Relaxed surfaces of Sr3IrO6 (P21/c)

Miller indices refer to the conventional cell with roughly a = 5.8 Å, b = 6.1 Å, c = 10.1 Å, beta = 124.6°. A slab's termination, or an adsorbate's site, needn't be the most stable one. Unless it was free, the lattice is the bulk crystal's, which may come from another functional.

A (111) slab with CO added as an adsorbate (1 C, 6 Ir, 37 O and 18 Sr atoms), relaxed in r2SCAN with the first 33 atoms held:
62
Lattice="8.3963 0 0 -0.3768 11.7981 0 0 0 24.2658" pbc="T T F"
O 0.354 1.74 6.522
O 0.228 4.584 6.949
O 4.067 0.147 7.005
O 7.699 10.396 7.004
O 6.451 2.916 7.408
Sr 3.939 9.556 7.51
Sr 6.441 0.383 7.632
Sr 1.734 0.101 7.718
Sr 4.117 2.544 7.746
O 6.304 8.225 7.751
Ir -0.049 2.955 7.853
O 1.566 9.253 7.862
Ir 8.075 8.865 7.986
Sr 6.534 5.613 8.065
Sr 2.032 5.525 8.374
O 1.867 3.02 8.474
O 0.156 7.144 8.768
O 8.114 1.39 9.07
O 4.385 4.998 9.168
O 7.785 4.042 9.387
O 4.559 10.651 9.415
O 7.96 9.695 9.633
O 4.658 1.553 9.832
O 3.681 7.505 9.959
O 2.136 11.689 10.239
Sr 1.791 9.03 10.692
Sr 5.866 8.913 10.756
O 2.304 5.321 10.888
Sr -0.041 5.863 10.883
Ir 4.157 5.863 10.883
O 6.01 6.404 10.878
Sr -0.229 11.762 10.883
Ir 3.969 11.762 10.883
Sr 6.52 2.677 11.113
Sr 2.483 2.809 11.063
O 6.164 0.005 11.54
O 4.659 4.29 11.872
O 3.641 10.148 11.928
O 0.385 1.991 12.127
O 3.701 1.068 12.306
O 0.413 7.645 12.258
O 3.962 6.789 12.648
O 0.177 10.198 12.598
O 8.138 4.568 12.913
O 6.435 8.614 13.307
Sr 6.223 6.084 13.358
Sr 1.84 5.945 13.547
O 2.154 3.447 13.705
O 6.637 2.403 13.756
Ir 0.219 2.899 13.847
Ir -0.05 8.695 13.848
Sr 1.91 11.387 13.899
Sr 4.186 9.129 14.01
Sr 6.527 11.719 13.99
Sr 4.316 2.25 14.205
O 1.831 8.757 14.248
O 0.63 1.279 14.71
O 8.139 7.087 14.719
O 4.209 11.542 14.699
O 7.978 9.94 15.107
C 8.264 3.686 15.54
O 7.893 4.079 16.551

A (111) slab with CO added as an adsorbate (1 C, 6 Ir, 37 O and 18 Sr atoms, net moment 2 μB), relaxed in r2SCAN with the first 33 atoms held:
62
Lattice="8.3963 0 0 -0.3768 11.7981 0 0 0 24.2658" pbc="T T F"
O 0.354 1.74 6.522
O 0.228 4.584 6.949
O 4.067 0.147 7.005
O 7.699 10.396 7.004
O 6.451 2.916 7.408
Sr 3.939 9.556 7.51
Sr 6.441 0.383 7.632
Sr 1.734 0.101 7.718
Sr 4.117 2.544 7.746
O 6.304 8.225 7.751
Ir -0.049 2.955 7.853
O 1.566 9.253 7.862
Ir 8.075 8.865 7.986
Sr 6.534 5.613 8.065
Sr 2.032 5.525 8.374
O 1.867 3.02 8.474
O 0.156 7.144 8.768
O 8.114 1.39 9.07
O 4.385 4.998 9.168
O 7.785 4.042 9.387
O 4.559 10.651 9.415
O 7.96 9.695 9.633
O 4.658 1.553 9.832
O 3.681 7.505 9.959
O 2.136 11.689 10.239
Sr 1.791 9.03 10.692
Sr 5.866 8.913 10.756
O 2.304 5.321 10.888
Sr -0.041 5.863 10.883
Ir 4.157 5.863 10.883
O 6.01 6.404 10.878
Sr -0.229 11.762 10.883
Ir 3.969 11.762 10.883
Sr 2.596 2.795 10.886
Sr 6.441 2.702 10.96
O 6.194 0.072 11.533
O 4.665 4.264 11.818
O 3.724 10.128 11.859
O 0.253 2.084 12.13
O 0.267 7.74 12.218
O 3.797 1.141 12.272
O 3.888 6.768 12.637
O 0.087 10.405 12.872
O 8.246 4.533 12.969
O 6.254 8.767 13.241
Sr 6.139 6.019 13.427
Ir 0.705 2.961 13.671
Sr 1.662 6.229 13.708
Ir 8.113 8.736 13.84
Sr 3.936 9.024 13.921
Sr 6.209 11.415 13.96
O 6.348 2.219 14.423
O 2.092 3.877 14.388
O 1.628 8.653 14.369
Sr 3.7 1.759 14.482
O 1.172 1.428 14.632
O 7.877 7.093 14.698
O 3.844 11.267 14.883
C 5.952 3.162 15.142
Sr 1.399 10.933 15.091
O 7.641 9.844 15.3
O 6.296 4.305 15.366

A (111) slab with CO added as an adsorbate (1 C, 6 Ir, 37 O and 18 Sr atoms, net moment 4 μB), relaxed in r2SCAN with the first 33 atoms held:
62
Lattice="8.3963 0 0 -0.3768 11.7981 0 0 0 24.2658" pbc="T T F"
O 0.354 1.74 6.522
O 0.228 4.584 6.949
O 4.067 0.147 7.005
O 7.699 10.396 7.004
O 6.451 2.916 7.408
Sr 3.939 9.556 7.51
Sr 6.441 0.383 7.632
Sr 1.734 0.101 7.718
Sr 4.117 2.544 7.746
O 6.304 8.225 7.751
Ir -0.049 2.955 7.853
O 1.566 9.253 7.862
Ir 8.075 8.865 7.986
Sr 6.534 5.613 8.065
Sr 2.032 5.525 8.374
O 1.867 3.02 8.474
O 0.156 7.144 8.768
O 8.114 1.39 9.07
O 4.385 4.998 9.168
O 7.785 4.042 9.387
O 4.559 10.651 9.415
O 7.96 9.695 9.633
O 4.658 1.553 9.832
O 3.681 7.505 9.959
O 2.136 11.689 10.239
Sr 1.791 9.03 10.692
Sr 5.866 8.913 10.756
O 2.304 5.321 10.888
Sr -0.041 5.863 10.883
Ir 4.157 5.863 10.883
O 6.01 6.404 10.878
Sr -0.229 11.762 10.883
Ir 3.969 11.762 10.883
Sr 6.478 2.659 10.911
Sr 2.696 2.828 10.878
O 6.167 0.034 11.522
O 4.662 4.26 11.813
O 0.528 2.181 11.871
O 3.681 10.142 11.893
O 3.65 1.069 12.314
O 0.283 7.675 12.267
O 3.976 6.796 12.644
O 0.243 10.403 12.67
O 6.432 8.873 13.327
O 6.784 2.302 13.405
O 8.228 4.665 13.431
Sr 6.27 6.264 13.438
Ir 0.237 2.841 13.547
Sr 1.768 6.387 13.695
O 2.343 3.387 13.877
Ir -0.062 8.862 13.867
Sr 4.179 9.21 14.018
Sr 6.601 11.588 14.015
Sr 4.647 2.086 14.174
O 1.859 8.82 14.191
Sr 1.856 11.454 14.175
O 4.265 11.538 14.733
O 0.532 1.553 14.815
O 8.054 7.284 14.828
C 2.644 4.032 14.927
O -0.281 10.106 15.221
O 3.723 4.183 15.479

A (111) slab with CO added as an adsorbate (1 C, 6 Ir, 37 O and 18 Sr atoms, net moment 2 μB), relaxed in r2SCAN with the first 33 atoms held:
62
Lattice="8.3963 0 0 -0.3768 11.7981 0 0 0 24.2658" pbc="T T F"
O 0.354 1.74 6.522
O 0.228 4.584 6.949
O 4.067 0.147 7.005
O 7.699 10.396 7.004
O 6.451 2.916 7.408
Sr 3.939 9.556 7.51
Sr 6.441 0.383 7.632
Sr 1.734 0.101 7.718
Sr 4.117 2.544 7.746
O 6.304 8.225 7.751
Ir -0.049 2.955 7.853
O 1.566 9.253 7.862
Ir 8.075 8.865 7.986
Sr 6.534 5.613 8.065
Sr 2.032 5.525 8.374
O 1.867 3.02 8.474
O 0.156 7.144 8.768
O 8.114 1.39 9.07
O 4.385 4.998 9.168
O 7.785 4.042 9.387
O 4.559 10.651 9.415
O 7.96 9.695 9.633
O 4.658 1.553 9.832
O 3.681 7.505 9.959
O 2.136 11.689 10.239
Sr 1.791 9.03 10.692
Sr 5.866 8.913 10.756
O 2.304 5.321 10.888
Sr -0.041 5.863 10.883
Ir 4.157 5.863 10.883
O 6.01 6.404 10.878
Sr -0.229 11.762 10.883
Ir 3.969 11.762 10.883
Sr 2.618 2.819 10.873
Sr 6.469 2.775 10.928
O 6.159 0.134 11.585
O 4.614 4.234 11.85
O 0.407 2.235 11.938
O 3.683 10.156 11.928
O 0.388 7.614 12.234
O 3.646 1.096 12.313
O 3.955 6.756 12.638
O 0.215 10.23 12.584
O 8.06 4.587 12.884
O 6.451 8.73 13.278
Sr 6.262 6.128 13.413
Sr 1.728 6.078 13.629
Ir 0.211 2.819 13.657
Ir -0.029 8.703 13.813
Sr 4.212 9.043 14.021
Sr 1.948 11.235 13.959
Sr 6.662 11.477 14.063
O 6.864 2.533 14.16
O 1.877 8.662 14.176
O 0.658 1.068 14.308
Sr 4.462 2.001 14.276
O 1.699 3.556 14.344
O 4.306 11.521 14.73
O 8.093 7.089 14.768
O 8.072 9.883 15.203
C 6.061 7.361 16.157
O 6.446 7.655 17.176

A (111) slab with CO added as an adsorbate (1 C, 6 Ir, 37 O and 18 Sr atoms, net moment 2.4 μB), relaxed in r2SCAN with the first 33 atoms held:
62
Lattice="8.3963 0 0 -0.3768 11.7981 0 0 0 24.2658" pbc="T T F"
O 0.354 1.74 6.522
O 0.228 4.584 6.949
O 4.067 0.147 7.005
O 7.699 10.396 7.004
O 6.451 2.916 7.408
Sr 3.939 9.556 7.51
Sr 6.441 0.383 7.632
Sr 1.734 0.101 7.718
Sr 4.117 2.544 7.746
O 6.304 8.225 7.751
Ir -0.049 2.955 7.853
O 1.566 9.253 7.862
Ir 8.075 8.865 7.986
Sr 6.534 5.613 8.065
Sr 2.032 5.525 8.374
O 1.867 3.02 8.474
O 0.156 7.144 8.768
O 8.114 1.39 9.07
O 4.385 4.998 9.168
O 7.785 4.042 9.387
O 4.559 10.651 9.415
O 7.96 9.695 9.633
O 4.658 1.553 9.832
O 3.681 7.505 9.959
O 2.136 11.689 10.239
Sr 1.791 9.03 10.692
Sr 5.866 8.913 10.756
O 2.304 5.321 10.888
Sr -0.041 5.863 10.883
Ir 4.157 5.863 10.883
O 6.01 6.404 10.878
Sr -0.229 11.762 10.883
Ir 3.969 11.762 10.883
Sr 6.46 2.747 10.905
Sr 2.619 2.816 10.873
O 6.172 0.108 11.599
O 0.387 2.281 11.888
O 4.638 4.246 11.897
O 3.667 10.151 11.969
O 0.598 7.605 12.249
O 3.677 1.129 12.309
O 0.211 10.146 12.545
O 3.922 6.751 12.662
O 8.146 4.666 12.977
O 6.471 8.55 13.141
Sr 6.119 5.912 13.423
Ir 0.218 2.781 13.636
Sr 1.802 5.934 13.6
Ir -0.06 8.621 13.733
Sr 2.047 11.267 13.739
Sr 6.633 11.396 14.021
Sr 4.205 8.965 14.141
O 0.621 0.946 14.169
O 6.863 2.56 14.163
Sr 4.467 2.002 14.31
O 1.786 3.432 14.302
O 1.709 8.711 14.44
O 4.319 11.5 14.706
O 7.709 7.129 15.098
O 7.26 9.253 15.508
C 6.836 8.011 15.578
O 5.683 7.668 15.898

A (111) slab with OH added as an adsorbate (1 H, 6 Ir, 37 O and 18 Sr atoms, net moment 1 μB), relaxed in r2SCAN with the first 18 atoms held:
62
Lattice="8.3963 0 0 -0.3768 11.7981 0 0 0 24.2658" pbc="T T F"
O 0.357 1.74 6.523
O 0.227 4.583 6.949
O 4.067 0.144 7.007
O 7.7 10.394 7.004
O 6.452 2.911 7.409
Sr 3.939 9.552 7.511
Sr 6.438 0.378 7.642
Sr 1.734 0.098 7.718
Sr 4.117 2.543 7.745
O 6.305 8.223 7.747
Ir -0.048 2.955 7.854
O 1.565 9.251 7.866
Ir 8.074 8.864 7.987
Sr 6.534 5.613 8.066
Sr 2.032 5.525 8.375
O 1.869 3.022 8.474
O 0.154 7.142 8.772
O 8.118 1.391 9.072
O 4.335 4.843 9.146
O 7.889 4.072 9.414
O 4.849 10.651 9.421
O 7.908 9.561 9.692
O 4.572 1.545 9.835
O 3.698 7.399 9.842
O 2.201 11.375 10.033
Sr 1.857 8.923 10.733
Sr -0.057 5.884 10.82
O 6.019 6.312 10.826
Sr 5.726 8.796 10.823
Sr -0.246 11.712 10.844
Ir 3.959 11.693 10.817
O 2.268 5.354 10.904
Ir 4.148 5.813 10.871
Sr 6.51 2.714 10.985
Sr 2.44 2.842 10.974
O 6.087 0.177 11.62
O 3.747 10.04 11.84
O 4.608 4.225 11.886
O 0.331 1.944 12.053
O 3.423 0.907 12.183
O 0.385 7.626 12.311
O 3.971 6.774 12.588
O 0.18 10.2 12.599
O 8.138 4.555 12.769
O 6.417 8.617 13.349
Sr 6.266 6.006 13.4
O 2.077 3.376 13.594
Sr 1.726 5.892 13.646
O 6.689 2.498 13.741
Ir 0.201 2.897 13.699
Sr 4.314 2.207 13.941
Ir -0.068 8.712 13.864
Sr 4.169 9.171 14.019
Sr 1.803 11.4 14.043
Sr 6.525 11.751 14.012
O 1.82 8.777 14.267
O 4.184 11.585 14.637
O 0.565 1.365 14.711
O 8.104 7.139 14.764
O 7.994 9.999 15.104
O 0.068 4.089 15.316
H 0.263 3.539 16.082

A (111) slab with O added as an adsorbate (6 Ir, 37 O and 18 Sr atoms), relaxed in r2SCAN with the first 18 atoms held:
61
Lattice="8.3963 0 0 -0.3768 11.7981 0 0 0 24.2658" pbc="T T F"
O 0.357 1.74 6.523
O 0.227 4.583 6.949
O 4.067 0.144 7.007
O 7.7 10.394 7.004
O 6.452 2.911 7.409
Sr 3.939 9.552 7.511
Sr 6.438 0.378 7.642
Sr 1.734 0.098 7.718
Sr 4.117 2.543 7.745
O 6.305 8.223 7.747
Ir -0.048 2.955 7.854
O 1.565 9.251 7.866
Ir 8.074 8.864 7.987
Sr 6.534 5.613 8.066
Sr 2.032 5.525 8.375
O 1.869 3.022 8.474
O 0.154 7.142 8.772
O 8.118 1.391 9.072
O 4.323 4.811 9.165
O 7.86 4.085 9.399
O 4.804 10.653 9.449
O 7.934 9.642 9.668
O 4.58 1.54 9.825
O 3.691 7.392 9.869
O 2.208 11.448 10.109
Sr 2.605 2.847 10.847
Sr -0.036 5.805 10.838
O 6.027 6.315 10.792
Sr 5.783 8.843 10.798
Sr 1.811 8.97 10.826
Sr 6.452 2.715 10.882
O 2.286 5.342 10.939
Ir 4.164 5.819 10.87
Ir 3.979 11.703 10.872
Sr -0.212 11.782 10.911
O 6.134 0.185 11.619
O 0.399 2.265 11.829
O 4.606 4.209 11.888
O 3.775 10.07 11.902
O 3.524 0.98 12.268
O 0.236 7.582 12.271
O 4.016 6.778 12.6
O 0.33 10.29 12.598
O 8.137 4.654 13.011
Sr 6.395 6.268 13.346
O 6.44 8.834 13.3
O 6.754 2.473 13.642
Ir 0.228 2.867 13.568
Sr 1.717 6.107 13.628
Ir -0.048 8.799 13.832
Sr 4.311 2.579 13.887
O 1.984 3.537 13.89
Sr 4.167 8.876 13.981
O 1.859 8.675 14.137
Sr 6.427 11.662 14.118
Sr 1.933 11.341 14.191
O 0.576 1.289 14.472
O 8.068 7.219 14.823
O 4.24 10.932 15.022
O 4.538 0.585 15.079
O -0.29 10.079 15.143

A (111) slab with O added as an adsorbate (6 Ir, 37 O and 18 Sr atoms), relaxed in r2SCAN with the first 18 atoms held:
61
Lattice="8.3963 0 0 -0.3768 11.7981 0 0 0 24.2658" pbc="T T F"
O 0.357 1.74 6.523
O 0.227 4.583 6.949
O 4.067 0.144 7.007
O 7.7 10.394 7.004
O 6.452 2.911 7.409
Sr 3.939 9.552 7.511
Sr 6.438 0.378 7.642
Sr 1.734 0.098 7.718
Sr 4.117 2.543 7.745
O 6.305 8.223 7.747
Ir -0.048 2.955 7.854
O 1.565 9.251 7.866
Ir 8.074 8.864 7.987
Sr 6.534 5.613 8.066
Sr 2.032 5.525 8.375
O 1.869 3.022 8.474
O 0.154 7.142 8.772
O 8.118 1.391 9.072
O 4.33 4.842 9.138
O 7.875 4.06 9.403
O 4.83 10.642 9.42
O 7.915 9.597 9.679
O 4.576 1.54 9.847
O 3.695 7.396 9.831
O 2.195 11.388 10.044
Sr 1.851 8.926 10.709
Sr -0.062 5.863 10.803
O 6.02 6.313 10.801
Sr 5.743 8.803 10.816
Ir 3.961 11.687 10.822
O 2.271 5.35 10.911
Ir 4.153 5.816 10.859
Sr -0.222 11.749 10.872
Sr 6.523 2.723 11.029
Sr 2.459 2.847 11.006
O 6.097 0.145 11.612
O 3.74 10.03 11.845
O 4.616 4.234 11.887
O 0.328 2.023 12.089
O 3.429 0.894 12.203
O 0.387 7.611 12.27
O 3.982 6.772 12.577
O 0.168 10.179 12.589
O 8.109 4.457 12.657
O 6.422 8.582 13.338
Sr 6.273 5.926 13.377
Sr 1.736 5.848 13.573
O 2.087 3.342 13.662
O 6.668 2.397 13.787
Ir 0.186 2.863 13.809
Ir -0.066 8.659 13.838
Sr 4.301 2.133 14.014
Sr 4.168 9.066 13.997
Sr 1.839 11.298 14.023
Sr 6.501 11.651 14.001
O 1.825 8.71 14.232
O 0.571 1.28 14.644
O 4.183 11.498 14.647
O 8.112 7.067 14.716
O -0.016 4.039 15.121
O 8.021 9.936 15.095

A (111) slab with O2H added as an adsorbate (1 H, 6 Ir, 38 O and 18 Sr atoms, net moment 1 μB), relaxed in r2SCAN with the first 18 atoms held:
63
Lattice="8.3963 0 0 -0.3768 11.7981 0 0 0 24.2658" pbc="T T F"
O 0.357 1.74 6.523
O 0.227 4.583 6.949
O 4.067 0.144 7.007
O 7.7 10.394 7.004
O 6.452 2.911 7.409
Sr 3.939 9.552 7.511
Sr 6.438 0.378 7.642
Sr 1.734 0.098 7.718
Sr 4.117 2.543 7.745
O 6.305 8.223 7.747
Ir -0.048 2.955 7.854
O 1.565 9.251 7.866
Ir 8.074 8.864 7.987
Sr 6.534 5.613 8.066
Sr 2.032 5.525 8.375
O 1.869 3.022 8.474
O 0.154 7.142 8.772
O 8.118 1.391 9.072
O 4.331 4.841 9.113
O 7.872 4.054 9.405
O 4.831 10.656 9.424
O 7.923 9.6 9.679
O 4.581 1.552 9.843
O 3.698 7.411 9.77
O 2.203 11.403 10.054
O 6.039 6.331 10.74
Sr 1.852 8.929 10.725
Sr -0.052 5.84 10.814
Ir 4.172 5.846 10.813
Sr 5.743 8.821 10.816
Ir 3.968 11.7 10.832
O 2.286 5.375 10.893
Sr -0.208 11.753 10.882
Sr 6.501 2.704 11.012
Sr 2.492 2.854 10.99
O 6.108 0.157 11.618
O 3.742 10.049 11.849
O 4.629 4.287 11.869
O 0.346 2.063 11.981
O 3.463 0.924 12.216
O 0.342 7.599 12.283
O 4.021 6.857 12.501
O 0.206 10.181 12.596
O 8.161 4.592 12.82
O 6.427 8.642 13.336
Sr 6.27 6.019 13.352
Sr 1.848 5.93 13.514
O 6.697 2.471 13.748
Ir 0.211 2.89 13.709
O 2.068 3.39 13.662
Ir -0.06 8.676 13.841
Sr 4.187 9.141 14.015
Sr 6.552 11.694 14.026
Sr 4.318 2.143 14.061
Sr 1.832 11.315 14.063
O 1.84 8.67 14.213
O 0.595 1.259 14.548
O 4.206 11.545 14.662
O 8.048 7.112 14.788
O 8.058 9.956 15.106
O -0.113 3.857 15.446
O 0.852 4.902 15.742
H 0.275 5.698 15.74

A (11-1) slab (6 Ir, 36 O and 18 Sr atoms), relaxed in r2SCAN with the first 20 atoms held:
60
Lattice="8.3383 0 0 0.0413 8.3962 0 0 0 26.7671" pbc="T T F"
Sr 2.165 1.852 11.895
O 7.9 3.388 11.905
Sr 2.149 6.173 12.023
O 3.883 8.374 11.956
Sr 6.355 5.581 12.345
O 4.62 3.38 12.412
Sr 6.297 1.506 12.473
O 0.603 8.366 12.463
O 6.613 7.673 13.69
O 3.752 5.53 13.881
O 0.472 6.037 13.893
O 2.424 3.112 14.039
Sr 0.083 3.694 14.281
Ir 4.252 3.694 14.281
Ir 0.103 7.892 14.281
Sr 4.272 7.892 14.281
O 6.08 4.276 14.524
O 8.032 1.351 14.67
O 4.752 1.858 14.682
O 1.931 8.111 14.872
O 3.644 4.152 7.76
O 7.751 7.842 7.804
Sr 2.102 2.396 7.994
Sr 2.269 6.015 7.974
Sr 6.218 1.274 8.188
O 0.492 4.298 8.218
O 4.54 7.717 8.199
Sr 6.409 5.932 8.307
O 6.582 3.534 9.429
O 3.695 1.476 9.659
O 0.461 1.993 9.731
O 2.398 7.462 9.89
Sr 4.295 3.84 10.044
Ir 0.03 3.841 10.055
Ir 4.231 8.036 10.079
Sr 0.085 8.057 10.071
O 6.017 0.224 10.342
O 7.965 5.695 10.426
O 4.742 6.206 10.465
O 1.893 4.112 10.568
Sr 2.207 5.93 16.118
O 7.987 7.419 16.139
O 3.895 4.007 16.192
Sr 2.191 1.723 16.3
O 0.697 3.956 16.533
O 4.689 7.368 16.467
Sr 6.387 1.283 16.597
Sr 6.341 5.552 16.694
O 4.074 1.254 17.948
O 6.557 3.396 17.948
O 0.226 1.676 17.959
O 2.441 7.587 18.037
Ir 4.318 7.761 18.231
Ir 0.126 3.571 18.255
O 8.146 5.373 18.639
Sr 4.199 3.574 18.665
O 4.483 5.968 18.724
Sr 0.163 7.756 18.68
O 6.115 8.088 18.667
O 1.8 3.56 19.027

A (001) slab (4 Ir, 24 O and 12 Sr atoms), relaxed in r2SCAN with the first 18 atoms held:
40
Lattice="5.8171 0 0 0 6.0547 0 0 0 30.7592" pbc="T T F"
Sr 0.163 2.703 12.111
Sr 2.894 5.73 12.149
O 5.315 0.252 12.39
O 1.068 4.453 13.707
O 1.651 1.068 13.835
Ir 0.089 0 14.214
Sr 2.997 3.027 14.214
O 4.343 4.986 14.594
O 4.927 1.601 14.721
O 0.68 5.803 16.038
Sr 3.101 0.325 16.28
Sr 0.015 3.352 16.318
O 2.436 2.776 16.559
O 4.006 4.629 17.876
O 4.59 1.959 18.004
Sr 0.118 0 18.383
Ir 3.027 3.027 18.383
O 1.464 4.096 18.763
O 0.639 5.736 7.762
Sr 2.837 0.321 8.137
Sr 0.205 3.449 8.148
O 2.558 2.791 8.159
O 3.932 4.687 9.598
O 4.643 2.058 9.707
Sr 0.037 0.03 10.027
Ir 3.021 3.037 10.014
O 2.07 1.368 10.434
O 1.388 4.039 10.358
O 3.519 3.258 11.873
O 2.041 1.427 18.862
O 3.567 3.239 20.257
Sr 0.229 2.784 20.5
Sr 2.911 5.703 20.495
O 5.291 0.318 20.595
O 1.61 1.139 22.043
O 1.244 4.55 22.04
Ir 0.067 0.006 22.32
Sr 3.063 2.939 22.738
O 4.49 4.899 22.722
O 4.992 1.494 22.988

A (111) slab (8 Ir, 48 O and 24 Sr atoms), relaxed in r2SCAN with the first 32 atoms held:
80
Lattice="8.3963 0 0 -0.3768 11.7981 0 0 0 27.2304" pbc="T T F"
O 2.136 11.689 11.489
Sr 1.791 9.03 11.942
Sr 5.866 8.913 12.006
O 2.304 5.321 12.138
Sr -0.041 5.863 12.133
Ir 4.157 5.863 12.133
O 6.01 6.404 12.128
Sr -0.229 11.762 12.133
Ir 3.969 11.762 12.133
Sr 6.523 2.695 12.324
Sr 2.448 2.813 12.26
O 6.179 0.037 12.777
O 4.634 4.22 13.057
O 3.656 10.173 13.184
O 0.355 2.031 13.383
O 3.755 1.075 13.601
O 0.529 7.683 13.629
O 3.929 6.727 13.848
O 0.251 10.383 14.047
O 8.047 4.538 14.173
O 6.502 8.721 14.454
Sr 6.157 6.062 14.907
Sr 1.836 5.945 14.97
O 6.67 2.353 15.102
Ir 0.127 2.895 15.098
Sr 4.325 2.895 15.098
O 1.98 3.437 15.093
Ir -0.062 8.794 15.098
Sr 4.137 8.794 15.098
Sr 6.437 11.643 15.225
Sr 2.116 11.525 15.288
O 1.772 8.867 15.741
O 0.232 1.732 7.795
O 0.22 4.578 8.217
O 4.087 0.156 8.282
O 7.706 10.423 8.327
Sr 6.466 0.429 8.842
O 6.445 3.007 8.801
Sr 3.947 9.581 8.807
Sr 1.743 0.163 8.966
Sr 4.137 2.595 9.031
O 6.314 8.243 9.061
Ir -0.041 2.967 9.152
O 1.568 9.313 9.193
Ir 8.082 8.887 9.299
Sr 6.531 5.605 9.395
Sr 2.014 5.496 9.643
O 1.877 2.944 9.676
O 0.183 7.157 10.014
O 8.088 1.402 10.35
O 4.334 4.934 10.361
O 7.981 4.099 10.735
O 4.66 10.645 10.712
O 7.952 9.635 10.989
O 4.627 1.574 11.114
O 3.671 7.468 11.169
O 0.613 1.289 16.062
O 8.053 7.184 16.117
O 4.351 10.921 16.241
O 4.699 4.659 16.496
O 7.643 9.911 16.518
O -0.05 3.824 16.869
O 4.593 7.355 16.88
O 4.101 1.6 17.217
Sr 2.27 3.261 17.587
O 2.407 5.814 17.554
Sr 6.15 3.153 17.835
Ir 4.222 11.668 17.932
O 2.339 11.242 18.038
Ir 4.325 5.79 18.079
O 6.367 0.514 18.169
Sr 0.147 6.162 18.199
Sr 2.541 8.594 18.265
O 6.235 5.75 18.429
Sr 6.215 8.328 18.389
Sr -0.039 10.975 18.423
O 0.197 8.601 18.949
O 4.598 10.132 18.904
O 4.064 4.18 19.013
O 4.052 7.026 19.435

A (100) slab (6 Ir, 36 O and 18 Sr atoms), relaxed in r2SCAN with the first 22 atoms held:
60
Lattice="6.0547 0 0 0 10.133 0 0 0 29.7602" pbc="T T F"
Sr 3.027 1.761 12.487
Sr 0 6.827 12.487
O 2.776 4.01 13.357
O 0.252 9.076 13.357
Sr 0.325 3.402 13.746
Sr 2.703 8.468 13.746
O 4.986 1.308 13.81
O 4.096 6.375 13.81
O 1.601 1.082 14.363
O 1.426 6.148 14.363
Ir 0 0.108 14.88
Ir 3.027 5.175 14.88
O 4.629 4.201 15.398
O 4.453 9.268 15.398
Sr 3.352 1.881 16.014
O 1.959 3.974 15.95
Sr 5.73 6.948 16.014
O 1.068 9.041 15.95
O 5.803 1.273 16.403
O 3.279 6.34 16.403
Sr 0 3.522 17.273
Sr 3.027 8.588 17.273
Sr 0.253 9.777 8.142
O 2.102 7.994 8.413
O 0.274 1.939 8.714
O 4.941 4.348 8.916
Sr 2.839 1.967 9.107
O 4.151 9.86 9.063
Sr 0.474 6.274 9.164
O 1.667 4.186 9.426
Ir 0.02 3.337 10.022
Ir 3.006 8.601 10.019
O 1.628 9.973 10.003
O 4.513 7.37 10.133
O 4.47 2.498 10.786
Sr 3.379 5.142 11.046
O 1.922 7.291 11.015
O 1.076 2.378 11.332
Sr 5.759 0.315 11.405
O 5.888 4.762 11.373
O 3.548 9.425 11.695
O 0.52 5.989 18.064
O 2.86 0.521 18.387
O 4.103 2.905 18.427
Sr 2.732 4.968 18.356
Sr 0.352 0.141 18.715
O 4.949 8.124 18.744
O 1.443 2.785 18.973
O 1.485 8.046 19.625
Ir 3.047 1.946 19.737
Ir 6.034 6.815 19.74
O 4.656 5.441 19.757
O 4.694 1.097 20.333
Sr 3.501 9.141 20.596
Sr 5.867 3.316 20.653
O 1.125 5.557 20.696
O 1.913 0.935 20.843
O 3.301 3.343 21.045
O 5.13 7.422 21.346
Sr 3.281 5.639 21.619

A (100) slab (10 Ir, 60 O and 30 Sr atoms), relaxed in r2SCAN with the first 22 atoms held:
100
Lattice="6.0547 0 0 0 10.133 0 0 0 39.3336" pbc="T T F"
Sr 0 3.522 17.273
Sr 3.027 8.588 17.273
O 2.776 0.704 18.144
O 0.252 5.77 18.144
Sr 0.325 0.096 18.533
Sr 2.703 5.163 18.533
O 4.096 3.069 18.597
O 4.986 8.136 18.597
O 1.426 2.843 19.149
O 1.601 7.909 19.149
Ir 3.027 1.869 19.667
Ir 0 6.936 19.667
O 4.629 0.896 20.184
O 4.453 5.962 20.184
O 1.959 0.669 20.737
O 1.068 5.735 20.737
Sr 5.73 3.642 20.801
Sr 3.352 8.709 20.801
O 3.279 3.034 21.189
O 5.803 8.101 21.189
Sr 0 0.216 22.06
Sr 3.027 5.283 22.06
O 2.059 8.086 8.473
Sr 0.061 9.553 8.591
O 4.931 4.126 8.804
Sr 3.107 2.243 8.924
O 0.257 1.758 9.011
Sr 0.54 6.15 9.059
O 3.857 10.101 9.315
O 1.636 4.084 9.435
O 4.712 7.616 9.749
Ir 6.03 3.308 10.103
Ir 2.993 8.545 10.099
O 1.475 9.636 10.558
O 4.369 2.568 10.941
O 2.087 7.026 10.928
O 5.811 4.896 11.242
Sr 3.215 4.881 11.36
O 1.009 2.509 11.527
Sr 5.641 0.482 11.596
O 3.758 9.034 11.85
Sr 5.805 7.195 12.137
Sr 2.795 1.321 12.51
O 0.402 9.137 13.414
O 2.821 3.708 13.517
Sr 0.182 3.633 13.62
O 4.115 6.145 13.585
O 4.899 1.304 13.874
Sr 2.659 8.17 13.894
O 1.37 5.976 14.128
O 1.481 1.198 14.513
Ir 3.005 5.099 14.817
Ir 6.014 0.111 14.951
O 4.463 9.152 15.331
O 4.629 4.281 15.493
Sr 5.748 6.876 15.933
Sr 3.319 1.96 15.995
O 1.03 9.033 16.013
O 1.967 4.08 16.056
O 3.194 6.481 16.16
O 5.666 1.219 16.483
O 2.637 7.587 22.851
O 0.167 2.324 23.174
O 4.994 4.725 23.277
Sr 0.292 6.844 23.338
O 4.058 9.904 23.321
Sr 2.721 1.928 23.401
O 1.602 4.524 23.84
O 1.436 9.787 24.003
Ir 2.987 8.693 24.383
Ir 6.032 3.706 24.516
O 4.507 7.604 24.82
O 4.397 2.829 25.206
Sr 5.687 0.636 25.44
O 1.871 7.501 25.46
O 1.088 2.661 25.749
Sr 3.21 5.173 25.713
O 5.848 5.097 25.817
O 3.431 9.8 25.92
Sr 5.822 7.485 26.822
Sr 2.778 1.61 27.195
O 0.731 9.904 27.483
Sr 2.614 8.323 27.738
O 4.036 6.297 27.806
Sr 0.188 3.924 27.973
O 2.784 3.91 28.091
O 5.114 1.78 28.405
O 1.342 6.237 28.392
O 4.503 9.303 28.776
Ir 6.021 0.261 29.234
Ir 3.003 5.497 29.23
O 1.684 1.19 29.584
O 4.664 4.722 29.899
O 0.83 8.839 30.019
Sr 3.568 2.656 30.274
O 3.283 7.047 30.322
Sr 0.079 6.563 30.409
O 1.903 4.679 30.528
Sr 3.089 9.386 30.742
O 5.087 0.721 30.86
